Relaxed structures: P63/mmc Mo2GaC(0001) on P42/mnm SnO2(100)

10 cells of Mo2GaC(0001) on 5 of SnO2(100), with [14-50] along [012]; the film is strained by −0.3% and −5.0% in the plane and +3.9% along its normal. The learned potential PET-MAD placed the film on the substrate, for up to three pairs of terminations. DFT then relaxed up to 6 Å on each side of the interface, with the rest of the substrate held and the rest of the film rigid, and the same atoms of each slab alone.

The interface (20 C, 20 Ga, 40 Mo, 80 O and 40 Sn atoms), relaxed in r2SCAN+rVV10:
200
Lattice="-6.4097 4.7519 0 -3.2048 -9.5039 0 0 0 44.8" pbc="T T F"
O -3.206 -7.779 6.577
O -6.411 -3.027 6.577
O -3.206 -3.027 6.577
O -6.41 1.725 6.577
O -3.206 1.725 6.577
Sn -4.808 -7.183 7.611
Sn -8.013 -2.431 7.611
Sn -4.808 -2.431 7.611
Sn -1.603 -2.431 7.611
Sn -4.808 2.321 7.611
O -6.41 -6.079 8.47
O -3.205 -6.079 8.47
O -6.41 -1.327 8.47
O -3.205 -1.327 8.47
O -6.41 3.425 8.47
O -8.013 -3.779 9.128
O -4.809 -3.779 9.128
O -1.604 -3.779 9.128
O -4.809 0.973 9.128
O -1.604 0.973 9.128
Sn -3.206 -9.499 10.013
Sn -6.411 -4.747 10.013
Sn -3.206 -4.747 10.013
Sn -6.411 0.005 10.013
Sn -3.206 0.005 10.013
O -8.013 -5.681 10.921
O -4.809 -5.681 10.921
O -8.013 -0.93 10.921
O -4.809 -0.93 10.921
O -1.604 -0.93 10.921
O -3.205 -8.053 11.472
O -6.41 -3.301 11.472
O -3.205 -3.301 11.472
O -6.41 1.451 11.472
O -3.205 1.451 11.472
Sn -4.807 -7.128 12.385
Sn -8.012 -2.376 12.385
Sn -4.807 -2.376 12.385
Sn -1.602 -2.376 12.385
Sn -4.807 2.376 12.385
O -6.41 -6.204 13.309
O -3.205 -6.204 13.309
O -6.41 -1.452 13.309
O -3.205 -1.452 13.309
O -6.41 3.3 13.309
O -8.012 -3.828 13.837
O -4.807 -3.828 13.837
O -1.602 -3.828 13.837
O -4.807 0.923 13.837
O -1.602 0.924 13.837
Sn -6.41 -4.752 14.761
Sn -3.205 -4.752 14.761
Sn -6.41 0 14.761
Sn -3.205 0 14.761
Sn 0 0 14.761
O -8.012 -5.676 15.684
O -4.807 -5.676 15.684
O -8.012 -0.924 15.684
O -4.807 -0.923 15.684
O -1.602 -0.923 15.684
O -3.205 -8.052 16.213
O -6.41 -3.299 16.213
O -3.205 -3.3 16.213
O -6.41 1.452 16.213
O -3.205 1.452 16.213
Sn -4.807 -7.128 17.137
Sn -8.012 -2.376 17.137
Sn -4.807 -2.376 17.137
Sn -1.602 -2.376 17.137
Sn -4.807 2.376 17.137
O -6.41 -6.204 18.061
O -3.205 -6.204 18.061
O -6.41 -1.452 18.061
O -3.205 -1.452 18.061
O -6.41 3.3 18.061
O -8.012 -3.828 18.589
O -4.807 -3.828 18.589
O -1.602 -3.828 18.589
O -4.807 0.923 18.589
O -1.602 0.924 18.589
Sn -6.41 -4.752 19.513
Sn -3.205 -4.752 19.513
Sn -6.41 0 19.513
Sn -3.205 0 19.513
Sn 0 0 19.513
O -4.814 -5.648 20.444
O -4.801 -0.91 20.442
O -8.015 -5.656 20.476
O -8.009 -0.896 20.451
O -1.595 -0.918 20.469
O -3.197 -8 20.887
O -6.401 -3.273 20.926
O -3.191 -3.293 20.945
O -3.227 1.495 20.925
O -6.41 1.455 20.991
Sn -4.814 -7.134 21.83
Sn -8.008 -2.372 21.859
Sn -4.792 -2.388 21.864
Sn -1.603 -2.412 21.918
Sn -4.804 2.385 21.915
O -3.237 -6.287 22.819
O -6.382 -1.492 22.815
O -3.193 -1.512 22.843
O -6.384 -6.273 22.918
O -6.411 3.191 22.964
O -1.568 0.788 23.116
O -8.007 -3.955 23.16
O -1.676 -3.963 23.343
O -4.788 -3.878 23.277
O -4.785 0.828 23.266
Sn -9.588 -4.678 24.239
Sn -6.38 -4.654 24.244
Sn -3.148 0.067 24.168
Sn -3.241 -4.91 24.34
Sn -6.458 -0.038 24.268
O -7.992 -1.52 24.984
O -4.66 -1.706 25.471
O -5.077 -7.42 25.586
O -4.749 2.927 25.558
O -1.645 -2.349 25.713
Mo -4.527 -5.79 26.73
Mo -3.019 -0.989 26.662
Mo -3.912 -8.699 26.793
Mo -7.388 -4.892 26.759
Mo -3.506 1.822 26.839
Mo -7.962 -2.025 26.853
Mo -5.59 -0.245 26.865
Mo -6.288 2.673 26.905
Mo -2.18 -3.821 27.02
Mo -5.077 -2.906 27.021
C -2.819 -5.561 27.976
C -5.684 -4.624 28.018
C -8.555 -3.653 28.007
C -1.171 -0.782 28.023
C -5.005 -7.413 28.116
C -6.322 -1.724 28.15
C -4.025 0.239 28.128
C -6.865 1.118 28.117
C -3.39 -2.614 28.153
C -4.618 3.034 28.165
Mo -3.275 -7.14 29.288
Mo -3.948 -4.309 29.297
Mo -6.867 -3.375 29.308
Mo -7.509 -0.478 29.306
Mo -2.298 0.447 29.327
Mo -5.902 4.251 29.326
Mo -6.165 -6.186 29.357
Mo -1.682 -2.385 29.356
Mo -4.582 -1.426 29.411
Mo -5.22 1.41 29.37
Ga -3.845 -8.749 31.475
Ga -4.486 -5.898 31.475
Ga -7.371 -4.948 31.475
Ga -2.243 -3.997 31.475
Ga -5.127 -3.047 31.475
Ga -8.012 -2.097 31.475
Ga -2.884 -1.146 31.475
Ga -5.768 -0.196 31.475
Ga -3.525 1.705 31.475
Ga -6.409 2.655 31.475
Mo -3.306 -7.146 33.615
Mo -6.191 -6.196 33.615
Mo -3.947 -4.295 33.615
Mo -6.832 -3.344 33.615
Mo -1.704 -2.394 33.615
Mo -4.588 -1.444 33.615
Mo -7.472 -0.493 33.615
Mo -2.345 0.457 33.615
Mo -5.229 1.407 33.615
Mo -5.87 4.259 33.615
C -4.999 -7.436 34.86
C -2.756 -5.535 34.86
C -5.64 -4.585 34.86
C -8.524 -3.634 34.86
C -3.397 -2.684 34.86
C -6.281 -1.733 34.86
C -1.153 -0.783 34.86
C -4.038 0.167 34.86
C -6.922 1.118 34.86
C -4.679 3.019 34.86
Mo -3.801 -8.676 36.084
Mo -4.442 -5.825 36.084
Mo -7.326 -4.875 36.084
Mo -2.198 -3.924 36.084
Mo -5.083 -2.974 36.084
Mo -7.967 -2.024 36.084
Mo -2.839 -1.073 36.084
Mo -5.724 -0.123 36.084
Mo -3.48 1.778 36.084
Mo -6.365 2.728 36.084
Ga -3.27 -7.097 38.21
Ga -6.154 -6.147 38.21
Ga -3.911 -4.246 38.21
Ga -6.795 -3.296 38.21
Ga -1.668 -2.345 38.21
Ga -4.552 -1.395 38.21
Ga -7.436 -0.445 38.21
Ga -2.308 0.506 38.21
Ga -5.193 1.456 38.21
Ga -5.834 4.307 38.21

The strained slab of P63/mmc Mo2GaC(0001) alone (20 C, 20 Ga and 40 Mo atoms), relaxed in r2SCAN+rVV10:
80
Lattice="-6.4097 4.7519 0 -3.2048 -9.5039 0 0 0 25.6" pbc="T T F"
Mo -3.798 -8.725 7.184
Mo -4.439 -5.874 7.183
Mo -7.323 -4.921 7.184
Mo -2.191 -3.97 7.184
Mo -5.08 -3.018 7.184
Mo -7.96 -2.071 7.184
Mo -2.834 -1.118 7.185
Mo -5.717 -0.167 7.184
Mo -3.478 1.731 7.185
Mo -6.359 2.682 7.184
C -4.972 -7.477 8.346
C -2.729 -5.577 8.341
C -5.612 -4.626 8.343
C -8.498 -3.676 8.344
C -3.37 -2.725 8.343
C -6.254 -1.775 8.346
C -1.125 -0.824 8.347
C -4.01 0.126 8.347
C -6.895 1.076 8.346
C -4.652 2.977 8.346
Mo -3.254 -7.168 9.603
Mo -6.139 -6.218 9.604
Mo -3.896 -4.318 9.602
Mo -6.78 -3.368 9.603
Mo -1.653 -2.418 9.604
Mo -4.536 -1.468 9.604
Mo -7.422 -0.517 9.603
Mo -2.293 0.435 9.604
Mo -5.178 1.385 9.605
Mo -5.818 4.236 9.604
Ga -3.815 -8.781 11.728
Ga -4.456 -5.93 11.728
Ga -7.34 -4.98 11.728
Ga -2.212 -4.029 11.728
Ga -5.096 -3.079 11.728
Ga -7.981 -2.128 11.728
Ga -2.853 -1.178 11.728
Ga -5.737 -0.228 11.728
Ga -3.494 1.673 11.728
Ga -6.378 2.624 11.728
Mo -3.275 -7.178 13.869
Mo -6.16 -6.228 13.869
Mo -3.916 -4.327 13.869
Mo -6.801 -3.376 13.869
Mo -1.673 -2.426 13.869
Mo -4.557 -1.475 13.869
Mo -7.442 -0.525 13.869
Mo -2.314 0.425 13.869
Mo -5.198 1.376 13.869
Mo -5.839 4.227 13.869
C -4.968 -7.467 15.113
C -2.725 -5.567 15.113
C -5.609 -4.616 15.113
C -8.494 -3.666 15.113
C -3.366 -2.716 15.113
C -6.25 -1.765 15.113
C -1.122 -0.815 15.113
C -4.007 0.136 15.113
C -6.891 1.086 15.113
C -4.648 2.987 15.113
Mo -3.77 -8.708 16.337
Mo -4.411 -5.857 16.337
Mo -7.295 -4.907 16.337
Mo -2.168 -3.956 16.337
Mo -5.052 -3.006 16.337
Mo -7.936 -2.055 16.337
Mo -2.808 -1.105 16.337
Mo -5.693 -0.155 16.337
Mo -3.449 1.746 16.337
Mo -6.334 2.697 16.337
Ga -3.239 -7.129 18.463
Ga -6.123 -6.179 18.463
Ga -3.88 -4.278 18.463
Ga -6.764 -3.328 18.463
Ga -1.637 -2.377 18.463
Ga -4.521 -1.427 18.463
Ga -7.405 -0.476 18.463
Ga -2.277 0.474 18.463
Ga -5.162 1.424 18.463
Ga -5.803 4.276 18.463
